Relaxed structures from a DFT study of Ga on Sn's site next to interstitial H in SnO2 (P42/mnm)

They can include metastable forms and reference structures, such as a clean host or a free molecule. Learned potentials proposed many of the starting structures, and made any amorphous part.

A periodic cell (GaHO80Sn39, charge +1, net moment 1 μB), relaxed in HSE06:
121
Lattice="9.5091 -4.7546 -6.3757 -4.7546 -9.5091 6.3757 -9.5091 4.7546 -6.3757" pbc="T T T"
O 0.934 -0.91 -11.167
O 1.452 -3.299 -9.566
O -1.454 -1.442 -9.57
O -3.288 1.442 -9.568
O -3.911 -5.884 -7.986
O -0.91 -3.808 -7.966
O 3.843 -3.824 -7.969
Sn -2.357 -2.357 -7.97
Sn 2.376 -2.378 -7.971
O -3.832 -0.932 -7.967
O 0.927 -0.911 -7.965
O -5.671 0.915 -7.972
O -3.239 -8.017 -6.46
O -1.44 -6.183 -6.39
O 3.291 -6.209 -6.375
Sn 4.748 -4.764 -6.374
Sn 0.005 -4.742 -6.374
O -3.294 -3.344 -6.408
O 1.459 -3.291 -6.372
O 6.218 -3.313 -6.376
O -6.215 -1.463 -6.376
O -1.461 -1.445 -6.357
Sn -4.755 -0.003 -6.375
O -3.286 1.44 -6.369
O -8.047 1.463 -6.377
Sn -4.799 -4.719 -6.332
O -5.649 -8.569 -4.8
O -0.919 -8.582 -4.791
O 3.823 -8.582 -4.807
Sn -7.126 -7.139 -4.785
Sn -2.384 -7.127 -4.826
Sn 2.36 -7.12 -4.785
Sn 7.149 -7.118 -4.786
O -3.854 -5.671 -4.793
O 0.924 -5.662 -4.776
O 5.675 -5.69 -4.782
O -5.695 -3.818 -4.758
O -0.924 -3.821 -4.782
O 3.839 -3.838 -4.779
Sn -7.152 -2.364 -4.777
Sn -2.407 -2.408 -4.793
Sn 2.385 -2.383 -4.779
O -8.619 -0.931 -4.779
O -3.85 -0.948 -4.786
O 0.93 -0.907 -4.763
O -5.674 0.919 -4.782
Sn -7.127 2.379 -4.779
O -1.458 -10.961 -3.187
Sn -4.742 -9.501 -3.195
Sn -0.012 -9.499 -3.194
Sn 4.718 -9.458 -3.221
O 1.467 -8.063 -3.184
O 6.227 -8.085 -3.171
O -3.297 -8.045 -3.208
O -6.216 -6.214 -3.189
O -1.468 -6.205 -3.208
O 3.311 -6.231 -3.186
Sn -9.485 -4.77 -3.182
Sn -4.764 -4.764 -3.176
Sn -0.013 -4.752 -3.189
Sn 4.759 -4.763 -3.188
O -8.054 -3.301 -3.186
O -3.311 -3.318 -3.185
O 1.45 -3.293 -3.188
O -6.225 -1.452 -3.185
O -1.516 -1.477 -3.185
Sn -0.085 -0.091 -3.189
Sn -9.522 -0.004 -3.174
Sn -4.766 -0.013 -3.189
O -3.288 1.432 -3.195
O -10.995 -1.474 -3.109
Sn 2.319 -11.886 -1.6
O 0.9 -10.427 -1.595
O -5.66 -8.584 -1.59
O -0.922 -8.577 -1.593
O 3.856 -8.597 -1.588
Sn -7.129 -7.146 -1.592
Sn -2.38 -7.133 -1.612
Sn 2.365 -7.123 -1.593
O -8.578 -5.692 -1.587
O -3.835 -5.684 -1.589
O 0.92 -5.667 -1.598
O -10.421 -3.852 -1.609
O -5.678 -3.836 -1.586
O -0.923 -3.821 -1.596
Sn -7.137 -2.38 -1.59
Sn -2.402 -2.398 -1.576
Sn 2.387 -2.382 -1.599
O -8.586 -0.918 -1.591
O -3.843 -0.932 -1.591
O 0.913 -0.925 -1.619
H 5.046 -11.441 -1.546
Ga -11.597 -2.39 -1.5
O -1.463 -10.957 0.005
O 3.303 -10.966 -0.022
Sn -4.734 -9.492 0.006
Sn -0.016 -9.503 0.003
O 1.454 -8.06 0
O -3.273 -8.028 0.027
O -10.967 -6.213 -0.005
O -6.203 -6.222 0.005
O -1.441 -6.18 -0.026
Sn -9.51 -4.762 -0.001
Sn -4.757 -4.77 -0.004
Sn -14.208 -4.718 -0.014
Sn 0.012 -4.729 -0.005
O -8.061 -3.299 0.001
O -3.296 -3.318 0.021
O -1.446 -1.43 -0.017
O 0.924 -10.431 1.583
O -5.648 -8.569 1.618
O -0.939 -8.581 1.621
Sn -7.134 -7.129 1.595
Sn -2.298 -7.052 1.582
O -8.589 -5.681 1.599
O -3.845 -5.705 1.628
O -0.934 -3.843 1.6
O -1.45 -10.963 3.186
O -3.27 -8.092 3.233
O -6.211 -6.198 3.2
O -5.604 -8.493 4.751

A periodic cell (GaHO80Sn39), relaxed in HSE06:
121
Lattice="9.5091 -4.7546 -6.3757 -4.7546 -9.5091 6.3757 -9.5091 4.7546 -6.3757" pbc="T T T"
O 0.929 -0.916 -11.16
O 1.445 -3.311 -9.566
O -1.458 -1.437 -9.569
O -3.285 1.447 -9.567
O -3.934 -5.826 -7.969
O -0.911 -3.803 -7.97
O 3.84 -3.828 -7.97
Sn -2.362 -2.359 -7.97
Sn 2.363 -2.391 -7.97
O -3.834 -0.926 -7.97
O 0.923 -0.917 -7.97
O -5.675 0.916 -7.97
O -3.259 -8.034 -6.454
Sn -4.71 -9.475 -6.383
O -1.465 -6.224 -6.446
O 3.294 -6.207 -6.377
Sn -0.026 -4.775 -6.387
Sn 4.749 -4.761 -6.374
O -3.288 -3.319 -6.391
O 1.445 -3.31 -6.373
O 6.211 -3.305 -6.368
O -6.212 -1.46 -6.376
O -1.458 -1.437 -6.37
Sn -4.753 0.001 -6.376
O -8.058 1.443 -6.376
O -3.285 1.447 -6.373
Sn -4.791 -4.704 -6.336
O -5.653 -8.566 -4.791
O -0.916 -8.589 -4.792
O 3.824 -8.563 -4.808
Sn -7.122 -7.13 -4.781
Sn -2.378 -7.126 -4.847
Sn 2.358 -7.119 -4.787
Sn 7.145 -7.12 -4.786
O -3.844 -5.661 -4.795
O 0.906 -5.679 -4.783
O 5.672 -5.686 -4.779
O -5.685 -3.809 -4.756
O -0.93 -3.831 -4.788
O 3.833 -3.838 -4.781
Sn -7.151 -2.364 -4.777
Sn -2.365 -2.366 -4.777
Sn 2.369 -2.387 -4.784
O -8.604 -0.924 -4.78
O -3.837 -0.931 -4.785
O 0.929 -0.916 -4.779
O -5.676 0.916 -4.782
Sn -7.14 2.368 -4.78
O -1.463 -10.971 -3.187
Sn -4.738 -9.496 -3.193
Sn -0.016 -9.506 -3.194
Sn 4.719 -9.459 -3.227
O 1.464 -8.065 -3.186
O 6.221 -8.074 -3.172
O -3.289 -8.04 -3.208
O -6.2 -6.205 -3.19
O -1.468 -6.209 -3.21
O 3.297 -6.214 -3.188
Sn -9.503 -4.771 -3.186
Sn -0.017 -4.756 -3.191
Sn 4.756 -4.753 -3.188
Sn -4.741 -4.75 -3.18
O -8.049 -3.306 -3.188
O -3.288 -3.288 -3.186
O 1.451 -3.312 -3.188
O -6.216 -1.453 -3.186
O -1.445 -1.422 -3.187
Sn -9.536 -0.021 -3.177
Sn -4.761 -0.006 -3.189
O -3.298 1.45 -3.196
O -10.974 -1.47 -3.118
Sn 2.326 -11.888 -1.594
H 5.054 -11.405 -1.593
O 0.901 -10.428 -1.594
O -5.662 -8.581 -1.594
O -0.921 -8.58 -1.594
O 3.855 -8.576 -1.594
Sn -7.12 -7.136 -1.594
Sn -2.373 -7.129 -1.594
Sn 2.364 -7.122 -1.594
O -8.573 -5.699 -1.594
O -3.825 -5.673 -1.594
O 0.903 -5.683 -1.594
O -10.389 -3.866 -1.594
O -5.667 -3.827 -1.594
O -0.927 -3.829 -1.594
Ga -11.681 -2.495 -1.594
Sn -7.137 -2.381 -1.594
Sn -2.357 -2.353 -1.594
Sn 2.372 -2.385 -1.594
O -8.572 -0.913 -1.594
O -3.83 -0.914 -1.594
O 0.906 -0.943 -1.594
O -1.463 -10.971 -0.002
O 3.295 -10.948 -0.014
Sn -4.738 -9.496 0.005
Sn -0.016 -9.506 0.006
O 1.465 -8.065 -0.002
O -3.289 -8.04 0.02
O -10.965 -6.226 0.002
O -6.2 -6.205 0.002
O -1.469 -6.209 0.022
Sn -9.503 -4.771 -0.002
Sn -0.017 -4.756 0.003
Sn -4.741 -4.749 -0.008
O -8.049 -3.306 0
O -3.288 -3.288 -0.002
O -1.445 -1.422 -0.001
O 0.925 -10.438 1.588
O -5.653 -8.566 1.603
O -0.916 -8.589 1.604
Sn -7.121 -7.13 1.593
O -8.584 -5.683 1.6
O -3.844 -5.662 1.607
O -0.93 -3.831 1.6
Sn -2.378 -7.126 1.658
O -1.455 -10.981 3.186
Sn -4.71 -9.476 3.196
O -6.215 -6.193 3.202
O -3.259 -8.035 3.266
O -5.635 -8.505 4.782

A periodic cell (GaHO80Sn39, charge +1, net moment 1 μB), relaxed in DD-r2SCAN (24.3% exact exchange):
121
Lattice="9.4416 -4.7208 -6.343 -4.7208 -9.4416 6.343 -9.4416 4.7208 -6.343" pbc="T T T"
O 0.93 -0.904 -11.111
O 1.44 -3.276 -9.519
O -1.44 -1.428 -9.522
O -3.266 1.432 -9.52
O -3.876 -5.846 -7.948
O -0.902 -3.776 -7.927
O 3.815 -3.793 -7.93
Sn 2.36 -2.359 -7.932
Sn -2.338 -2.337 -7.93
O -3.802 -0.925 -7.927
O 0.923 -0.904 -7.926
O -5.632 0.912 -7.933
O -3.219 -7.96 -6.43
O -1.43 -6.134 -6.359
O -3.27 -3.322 -6.378
O 3.27 -6.162 -6.343
Sn -4.762 -4.686 -6.301
Sn 0.007 -4.706 -6.342
Sn 4.714 -4.728 -6.343
O 1.448 -3.267 -6.34
O 6.172 -3.29 -6.344
O -6.168 -1.449 -6.345
O -1.448 -1.43 -6.325
Sn -4.721 -0.001 -6.344
O -3.264 1.429 -6.337
O -7.991 1.453 -6.345
O -5.61 -8.504 -4.777
O -0.914 -8.516 -4.767
O 3.795 -8.518 -4.783
Sn -7.076 -7.087 -4.761
Sn -2.367 -7.075 -4.803
Sn 2.345 -7.069 -4.762
Sn 7.1 -7.066 -4.762
O 5.637 -5.65 -4.758
O -3.824 -5.632 -4.77
O 0.92 -5.623 -4.753
O -0.918 -3.79 -4.758
O 3.81 -3.807 -4.756
Sn -2.39 -2.39 -4.77
Sn 2.368 -2.364 -4.755
Sn -7.099 -2.346 -4.754
O -8.556 -0.925 -4.756
O -3.821 -0.942 -4.763
O -5.635 0.916 -4.759
Sn -7.075 2.365 -4.755
O -5.654 -3.788 -4.736
O 0.926 -0.9 -4.738
O -1.445 -10.879 -3.171
Sn -4.708 -9.431 -3.18
Sn -0.011 -9.43 -3.179
Sn 4.686 -9.391 -3.206
O -3.274 -7.988 -3.193
O 1.456 -8.007 -3.169
O 6.184 -8.029 -3.155
O -6.17 -6.166 -3.174
O -1.455 -6.158 -3.193
O 3.29 -6.184 -3.171
Sn -9.418 -4.733 -3.167
Sn -4.73 -4.73 -3.161
Sn -0.011 -4.717 -3.174
Sn 4.725 -4.728 -3.173
O -7.997 -3.278 -3.171
O -3.289 -3.296 -3.17
O 1.439 -3.27 -3.173
O -1.505 -1.465 -3.171
O -6.178 -1.438 -3.17
Sn -0.085 -0.089 -3.173
Sn -9.453 -0.002 -3.159
Sn -4.731 -0.011 -3.174
O -3.267 1.422 -3.18
O -10.915 -1.458 -3.094
Sn 2.304 -11.802 -1.593
O 0.897 -10.353 -1.588
O -5.621 -8.518 -1.583
O -0.916 -8.512 -1.586
O 3.828 -8.534 -1.581
Sn -7.079 -7.093 -1.585
Sn -2.362 -7.081 -1.605
Sn 2.351 -7.073 -1.586
O -8.516 -5.65 -1.58
O -3.806 -5.644 -1.582
O 0.918 -5.628 -1.591
O -10.352 -3.816 -1.603
O -5.638 -3.805 -1.579
O -0.917 -3.791 -1.589
Sn -7.085 -2.361 -1.583
Sn -2.385 -2.38 -1.57
Sn 2.37 -2.362 -1.592
O -8.522 -0.911 -1.584
O -3.813 -0.926 -1.584
O 0.909 -0.919 -1.613
H 5.015 -11.364 -1.534
Ga -11.519 -2.364 -1.493
O -1.45 -10.875 0.004
O 3.283 -10.886 -0.024
Sn -4.7 -9.422 0.005
Sn -0.015 -9.433 0.003
O -3.25 -7.971 0.027
O 1.444 -8.003 -0.002
O -10.887 -6.164 -0.006
O -6.157 -6.174 0.004
O -1.428 -6.132 -0.03
Sn -14.108 -4.684 -0.015
Sn -9.444 -4.724 -0.004
Sn -4.722 -4.735 -0.005
Sn 0.014 -4.694 -0.007
O -8.005 -3.276 -0.001
O -3.273 -3.295 0.021
O -1.433 -1.416 -0.018
O 0.92 -10.357 1.575
O -5.608 -8.503 1.61
O -0.934 -8.516 1.611
Sn -7.082 -7.076 1.586
Sn -2.279 -6.998 1.571
O -3.816 -5.666 1.619
O -8.526 -5.64 1.588
O -0.927 -3.813 1.59
O -1.438 -10.88 3.168
O -3.248 -8.033 3.217
O -6.163 -6.152 3.184
O -5.57 -8.434 4.726

A periodic cell (GaHO80Sn39), relaxed in DD-r2SCAN (24.3% exact exchange):
121
Lattice="9.4416 -4.7208 -6.343 -4.7208 -9.4416 6.343 -9.4416 4.7208 -6.343" pbc="T T T"
O 0.924 -0.912 -11.103
O 1.433 -3.289 -9.517
O -1.446 -1.425 -9.52
O -3.264 1.435 -9.517
O -3.9 -5.792 -7.928
O -0.904 -3.773 -7.929
O 3.81 -3.799 -7.929
Sn 2.346 -2.374 -7.929
Sn -2.344 -2.341 -7.929
O -3.805 -0.922 -7.929
O 0.917 -0.913 -7.929
O -5.637 0.911 -7.929
Sn -4.678 -9.41 -6.351
O -3.24 -7.979 -6.421
O -1.455 -6.176 -6.413
Sn -0.025 -4.741 -6.354
O -3.265 -3.299 -6.359
O 3.272 -6.162 -6.344
Sn -4.754 -4.674 -6.305
Sn 4.715 -4.727 -6.341
O 1.433 -3.289 -6.34
O 6.164 -3.283 -6.334
O -6.165 -1.449 -6.343
O -1.446 -1.425 -6.337
Sn -4.72 0.001 -6.343
O -8.002 1.43 -6.343
O -3.264 1.435 -6.34
O -5.616 -8.503 -4.766
O -0.912 -8.525 -4.766
O 3.797 -8.502 -4.782
Sn -7.072 -7.078 -4.756
Sn -2.362 -7.076 -4.822
Sn 2.342 -7.07 -4.762
Sn 7.094 -7.071 -4.761
O -3.815 -5.625 -4.77
O 0.901 -5.642 -4.759
O 5.633 -5.648 -4.754
O -0.924 -3.803 -4.763
O 3.803 -3.81 -4.756
Sn 2.352 -2.37 -4.759
Sn -7.099 -2.349 -4.752
Sn -2.348 -2.35 -4.753
O -8.541 -0.921 -4.755
O -3.809 -0.927 -4.76
O 0.924 -0.912 -4.754
O -5.638 0.911 -4.758
Sn -7.09 2.351 -4.755
O -5.645 -3.781 -4.732
O -1.451 -10.891 -3.17
Sn -4.705 -9.428 -3.177
Sn -0.016 -9.439 -3.177
Sn 4.688 -9.395 -3.21
O -3.268 -7.985 -3.191
O 1.453 -8.011 -3.169
O 6.177 -8.02 -3.155
O -6.155 -6.159 -3.173
O -1.457 -6.163 -3.193
O 3.276 -6.17 -3.171
Sn -9.438 -4.735 -3.168
Sn -4.708 -4.716 -3.163
Sn -0.016 -4.723 -3.174
Sn 4.722 -4.72 -3.171
O -7.994 -3.285 -3.172
O -3.266 -3.267 -3.169
O 1.44 -3.291 -3.172
O -6.169 -1.442 -3.17
O -1.433 -1.411 -3.171
Sn -9.467 -0.02 -3.16
Sn -4.727 -0.006 -3.173
O -3.278 1.438 -3.18
O -10.897 -1.455 -3.101
Sn 2.308 -11.806 -1.586
H 5.022 -11.332 -1.585
O 0.896 -10.356 -1.585
O -5.624 -8.518 -1.586
O -0.916 -8.518 -1.586
O 3.828 -8.516 -1.586
Sn -7.07 -7.084 -1.586
Sn -2.357 -7.079 -1.586
Sn 2.349 -7.074 -1.586
O -8.513 -5.659 -1.585
O -3.796 -5.635 -1.585
O 0.899 -5.646 -1.585
O -10.321 -3.832 -1.586
O -5.629 -3.798 -1.586
O -0.921 -3.801 -1.586
Ga -11.605 -2.47 -1.586
Sn -7.087 -2.365 -1.586
Sn 2.355 -2.368 -1.586
Sn -2.341 -2.337 -1.586
O -8.509 -0.909 -1.585
O -3.801 -0.91 -1.585
O 0.901 -0.939 -1.585
O -1.451 -10.891 -0.001
O 3.273 -10.869 -0.015
Sn -4.705 -9.428 0.006
Sn -0.016 -9.439 0.006
O -3.268 -7.985 0.02
O 1.453 -8.011 -0.002
O -10.885 -6.18 0.002
O -6.155 -6.159 0.002
O -1.457 -6.163 0.022
Sn -9.438 -4.735 -0.003
Sn -4.708 -4.716 -0.008
Sn -0.016 -4.723 0.003
O -7.994 -3.285 0.001
O -3.266 -3.267 -0.002
O -1.433 -1.411 0
O 0.92 -10.365 1.581
O -5.616 -8.503 1.595
O -0.912 -8.525 1.595
Sn -7.072 -7.078 1.585
O -8.522 -5.644 1.591
O -3.815 -5.625 1.599
O -0.924 -3.803 1.592
Sn -2.361 -7.076 1.651
O -1.444 -10.901 3.17
Sn -4.678 -9.41 3.18
O -6.168 -6.148 3.187
O -3.24 -7.979 3.25
O -5.601 -8.447 4.757

A periodic cell (GaHO80Sn39), relaxed in r2SCAN:
121
Lattice="9.5192 -4.7596 -6.4013 -4.7596 -9.5192 6.4013 -9.5192 4.7596 -6.4013" pbc="T T T"
O 0.93 -0.919 -11.205
O 1.446 -3.316 -9.605
O -1.46 -1.436 -9.608
O -3.29 1.447 -9.605
O -3.929 -5.843 -8.001
O -0.909 -3.804 -8.002
O 3.843 -3.831 -8.002
Sn -2.363 -2.361 -8.001
Sn 2.364 -2.394 -8.001
O -3.838 -0.929 -8.001
O 0.924 -0.92 -8.001
O -5.682 0.918 -8.002
O -3.262 -8.044 -6.483
O -1.469 -6.228 -6.475
Sn -4.716 -9.486 -6.409
O 3.298 -6.214 -6.403
Sn -0.026 -4.78 -6.412
Sn 4.753 -4.766 -6.4
Sn -4.793 -4.713 -6.362
O -3.289 -3.327 -6.418
O 1.446 -3.316 -6.398
O 6.216 -3.31 -6.392
O -6.217 -1.461 -6.401
O -1.46 -1.436 -6.395
Sn -4.758 0.001 -6.401
O -8.067 1.442 -6.401
O -3.29 1.447 -6.398
Sn -2.381 -7.134 -4.867
O -5.66 -8.573 -4.81
O -0.918 -8.596 -4.811
O 3.829 -8.572 -4.826
Sn -7.13 -7.136 -4.8
Sn 2.361 -7.128 -4.806
Sn 7.152 -7.129 -4.805
O -3.847 -5.671 -4.814
O 0.907 -5.688 -4.802
O 5.678 -5.694 -4.797
O -5.69 -3.812 -4.775
O -0.931 -3.835 -4.807
O 3.836 -3.842 -4.8
Sn -7.158 -2.368 -4.796
Sn -2.367 -2.369 -4.796
Sn 2.371 -2.39 -4.802
O -8.613 -0.928 -4.799
O -3.841 -0.935 -4.804
O 0.93 -0.919 -4.798
O -5.684 0.918 -4.802
Sn -7.148 2.37 -4.799
O -1.464 -10.981 -3.199
Sn -4.744 -9.505 -3.206
Sn -0.017 -9.516 -3.207
Sn 4.726 -9.472 -3.239
O -3.293 -8.05 -3.221
O 1.467 -8.077 -3.198
O 6.23 -8.086 -3.184
O -6.207 -6.209 -3.202
O -1.47 -6.215 -3.223
O 3.302 -6.221 -3.2
Sn -9.516 -4.773 -3.197
Sn -4.746 -4.755 -3.192
Sn -0.016 -4.762 -3.204
Sn 4.761 -4.759 -3.201
O -8.058 -3.312 -3.201
O -3.292 -3.293 -3.198
O 1.453 -3.318 -3.201
O -6.221 -1.454 -3.199
O -1.446 -1.422 -3.2
Sn -9.545 -0.021 -3.189
Sn -4.766 -0.007 -3.202
O -3.303 1.449 -3.209
O -10.988 -1.469 -3.126
Sn 2.326 -11.903 -1.6
H 5.057 -11.424 -1.6
O 0.902 -10.441 -1.6
O -5.669 -8.588 -1.6
O -0.922 -8.588 -1.6
O 3.861 -8.586 -1.6
Sn -7.129 -7.142 -1.6
Sn -2.376 -7.137 -1.6
Sn 2.368 -7.132 -1.6
O -8.584 -5.705 -1.6
O -3.829 -5.681 -1.6
O 0.905 -5.692 -1.6
O -10.406 -3.862 -1.6
O -5.674 -3.83 -1.6
O -0.928 -3.833 -1.6
Ga -11.7 -2.49 -1.6
Sn -7.145 -2.384 -1.6
Sn -2.359 -2.355 -1.6
Sn 2.374 -2.388 -1.6
O -8.579 -0.915 -1.6
O -3.833 -0.917 -1.6
O 0.905 -0.948 -1.6
O -1.464 -10.981 -0.001
O 3.298 -10.958 -0.015
Sn -4.744 -9.505 0.005
Sn -0.017 -9.516 0.007
O -3.293 -8.05 0.021
O 1.467 -8.077 -0.002
O -10.976 -6.231 0.002
O -6.207 -6.209 0.001
O -1.47 -6.215 0.023
Sn -9.516 -4.773 -0.003
Sn -4.746 -4.755 -0.008
Sn -0.016 -4.762 0.003
O -8.058 -3.312 0.001
O -3.292 -3.293 -0.002
O -1.446 -1.422 0
O 0.925 -10.45 1.596
O -5.659 -8.573 1.61
O -0.918 -8.595 1.61
Sn -7.13 -7.136 1.599
O -8.594 -5.69 1.605
O -3.847 -5.671 1.614
O -0.931 -3.835 1.607
Sn -2.381 -7.134 1.666
O -1.457 -10.991 3.199
Sn -4.716 -9.486 3.209
O -6.221 -6.199 3.216
O -3.262 -8.044 3.283
O -5.642 -8.512 4.801

A periodic cell (GaHO80Sn39, charge +1, net moment 1 μB), relaxed in HSEsol:
121
Lattice="9.4363 -4.7181 -6.3447 -4.7181 -9.4363 6.3447 -9.4363 4.7181 -6.3447" pbc="T T T"
O 0.928 -0.904 -11.113
O 1.441 -3.275 -9.522
O -1.441 -1.426 -9.525
O -3.263 1.432 -9.523
O -3.884 -5.854 -7.951
O -0.899 -3.773 -7.929
O 3.815 -3.792 -7.932
Sn 2.357 -2.359 -7.934
Sn -2.336 -2.336 -7.932
O -3.801 -0.924 -7.929
O 0.921 -0.903 -7.928
O -5.628 0.91 -7.935
Sn -4.662 -9.398 -6.358
O -3.215 -7.957 -6.43
O -1.434 -6.131 -6.365
O -3.264 -3.321 -6.379
O 3.267 -6.159 -6.345
Sn -4.757 -4.685 -6.304
Sn 0.004 -4.706 -6.344
Sn 4.712 -4.726 -6.345
O 1.448 -3.266 -6.341
O 6.172 -3.289 -6.346
O -6.166 -1.449 -6.346
O -1.448 -1.428 -6.326
Sn -4.718 -0.002 -6.346
O -3.259 1.428 -6.338
O -7.985 1.452 -6.347
O -5.605 -8.499 -4.777
O -0.911 -8.511 -4.768
O 3.795 -8.513 -4.784
Sn -7.072 -7.082 -4.762
Sn -2.365 -7.07 -4.804
Sn 2.343 -7.066 -4.763
Sn 7.096 -7.062 -4.764
O -3.823 -5.629 -4.77
O 0.917 -5.621 -4.754
O 5.633 -5.647 -4.759
O -0.916 -3.788 -4.759
O 3.81 -3.806 -4.757
Sn -2.386 -2.387 -4.771
Sn 2.367 -2.364 -4.757
Sn -7.095 -2.345 -4.755
O -8.553 -0.925 -4.757
O -3.82 -0.941 -4.764
O -5.63 0.915 -4.76
Sn -7.072 2.362 -4.756
O -5.648 -3.786 -4.738
O 0.927 -0.897 -4.74
O -1.446 -10.874 -3.172
Sn -4.705 -9.425 -3.18
Sn -0.012 -9.424 -3.18
Sn 4.684 -9.387 -3.205
O -3.27 -7.982 -3.194
O 1.458 -8.003 -3.17
O 6.183 -8.025 -3.157
O -6.168 -6.162 -3.175
O -1.456 -6.154 -3.194
O 3.287 -6.181 -3.172
Sn -9.413 -4.731 -3.167
Sn -4.727 -4.726 -3.162
Sn -0.011 -4.715 -3.175
Sn 4.723 -4.725 -3.174
O -7.992 -3.276 -3.172
O -3.283 -3.292 -3.171
O 1.439 -3.268 -3.174
O -1.503 -1.458 -3.171
O -6.176 -1.439 -3.171
Sn -0.077 -0.082 -3.174
Sn -9.449 -0.003 -3.16
Sn -4.728 -0.011 -3.175
O -3.261 1.419 -3.181
O -10.913 -1.455 -3.095
Sn 2.3 -11.793 -1.593
O 0.893 -10.346 -1.588
O -5.616 -8.513 -1.584
O -0.914 -8.507 -1.587
O 3.829 -8.529 -1.581
Sn -7.075 -7.088 -1.586
Sn -2.361 -7.076 -1.605
Sn 2.35 -7.069 -1.587
O -8.513 -5.646 -1.58
O -3.804 -5.639 -1.583
O 0.915 -5.625 -1.591
O -10.348 -3.816 -1.605
O -5.633 -3.803 -1.58
O -0.915 -3.789 -1.589
Sn -7.082 -2.36 -1.584
Sn -2.381 -2.377 -1.571
Sn 2.369 -2.362 -1.593
O -8.519 -0.91 -1.585
O -3.812 -0.924 -1.585
O 0.907 -0.918 -1.612
H 4.992 -11.377 -1.541
Ga -11.525 -2.366 -1.499
O -1.451 -10.87 0.004
O 3.278 -10.879 -0.023
Sn -4.697 -9.416 0.005
Sn -0.017 -9.428 0.003
O -3.247 -7.966 0.027
O 1.444 -7.999 -0.002
O -10.883 -6.161 -0.006
O -6.155 -6.17 0.003
O -1.43 -6.13 -0.027
Sn -9.441 -4.721 -0.004
Sn -4.719 -4.73 -0.005
Sn 0.013 -4.693 -0.007
O -8 -3.274 -0.001
O -3.268 -3.292 0.02
O -1.434 -1.412 -0.019
O 0.917 -10.351 1.575
O -5.6 -8.494 1.61
O -0.933 -8.513 1.612
Sn -7.079 -7.071 1.586
Sn -2.281 -6.997 1.576
O -3.817 -5.663 1.619
O -8.525 -5.637 1.588
O -0.925 -3.81 1.59
O -1.438 -10.877 3.169
O -3.238 -8.027 3.224
O -6.166 -6.145 3.184
O -5.549 -8.411 4.727

A periodic cell (GaHO80Sn39), relaxed in HSEsol:
121
Lattice="9.4363 -4.7181 -6.3447 -4.7181 -9.4363 6.3447 -9.4363 4.7181 -6.3447" pbc="T T T"
O 0.922 -0.91 -11.105
O 1.434 -3.287 -9.52
O -1.447 -1.424 -9.523
O -3.261 1.434 -9.52
O -3.905 -5.8 -7.931
O -0.901 -3.77 -7.931
O 3.81 -3.798 -7.931
Sn 2.344 -2.373 -7.931
Sn -2.342 -2.34 -7.931
O -3.805 -0.921 -7.931
O 0.915 -0.912 -7.931
O -5.633 0.91 -7.931
Sn -4.674 -9.403 -6.352
O -3.235 -7.973 -6.423
O -1.458 -6.172 -6.416
Sn -0.026 -4.738 -6.355
O -3.26 -3.298 -6.361
O 3.269 -6.16 -6.346
Sn -4.75 -4.674 -6.308
Sn 4.712 -4.725 -6.343
O 1.434 -3.287 -6.341
O 6.163 -3.282 -6.336
O -6.163 -1.449 -6.345
O -1.447 -1.424 -6.339
Sn -4.717 0.001 -6.344
O -7.996 1.43 -6.344
O -3.261 1.434 -6.341
O -5.61 -8.498 -4.767
O -0.91 -8.52 -4.768
O 3.797 -8.498 -4.782
Sn -7.068 -7.074 -4.757
Sn -2.36 -7.072 -4.823
Sn 2.341 -7.066 -4.763
Sn 7.09 -7.066 -4.763
O -3.814 -5.622 -4.771
O 0.899 -5.638 -4.76
O 5.628 -5.645 -4.755
O -0.922 -3.801 -4.764
O 3.803 -3.808 -4.758
Sn 2.351 -2.369 -4.76
Sn -7.095 -2.348 -4.754
Sn -2.346 -2.348 -4.754
O -8.537 -0.92 -4.757
O -3.808 -0.927 -4.762
O 0.922 -0.91 -4.756
O -5.634 0.91 -4.759
Sn -7.086 2.349 -4.757
O -5.639 -3.78 -4.734
O -1.452 -10.885 -3.171
Sn -4.703 -9.422 -3.177
Sn -0.017 -9.433 -3.178
Sn 4.686 -9.392 -3.209
O -3.264 -7.98 -3.192
O 1.454 -8.007 -3.17
O 6.176 -8.016 -3.156
O -6.153 -6.155 -3.174
O -1.457 -6.16 -3.194
O 3.273 -6.167 -3.172
Sn -9.433 -4.732 -3.169
Sn -4.705 -4.713 -3.164
Sn -0.016 -4.721 -3.175
Sn 4.719 -4.717 -3.172
O -7.988 -3.283 -3.173
O -3.262 -3.264 -3.17
O 1.44 -3.289 -3.172
O -6.167 -1.442 -3.171
O -1.434 -1.408 -3.171
Sn -9.462 -0.02 -3.161
Sn -4.724 -0.007 -3.174
O -3.274 1.436 -3.18
O -10.894 -1.454 -3.101
Sn 2.305 -11.798 -1.586
H 5.003 -11.344 -1.586
O 0.893 -10.35 -1.586
O -5.619 -8.514 -1.586
O -0.914 -8.513 -1.586
O 3.829 -8.511 -1.586
Sn -7.066 -7.08 -1.586
Sn -2.356 -7.075 -1.586
Sn 2.349 -7.07 -1.586
O -8.51 -5.655 -1.586
O -3.795 -5.631 -1.586
O 0.897 -5.643 -1.586
O -10.314 -3.829 -1.586
O -5.624 -3.796 -1.586
O -0.919 -3.799 -1.586
Ga -11.601 -2.467 -1.586
Sn -7.083 -2.364 -1.586
Sn 2.353 -2.366 -1.586
Sn -2.338 -2.335 -1.586
O -8.505 -0.907 -1.586
O -3.799 -0.909 -1.586
O 0.897 -0.939 -1.586
O -1.452 -10.885 -0.001
O 3.268 -10.863 -0.015
Sn -4.703 -9.422 0.005
Sn -0.017 -9.433 0.007
O -3.264 -7.98 0.02
O 1.454 -8.007 -0.002
O -10.881 -6.177 0.002
O -6.153 -6.155 0.002
O -1.457 -6.16 0.022
Sn -9.433 -4.732 -0.003
Sn -4.705 -4.713 -0.008
Sn -0.016 -4.721 0.003
O -7.988 -3.283 0.001
O -3.262 -3.264 -0.002
O -1.434 -1.408 -0.001
O 0.917 -10.359 1.582
O -5.61 -8.498 1.595
O -0.91 -8.52 1.596
Sn -7.068 -7.074 1.585
O -8.519 -5.64 1.591
O -3.814 -5.622 1.599
O -0.922 -3.801 1.592
Sn -2.36 -7.072 1.651
O -1.445 -10.895 3.171
Sn -4.674 -9.403 3.18
O -6.168 -6.145 3.187
O -3.235 -7.973 3.252
O -5.586 -8.429 4.759
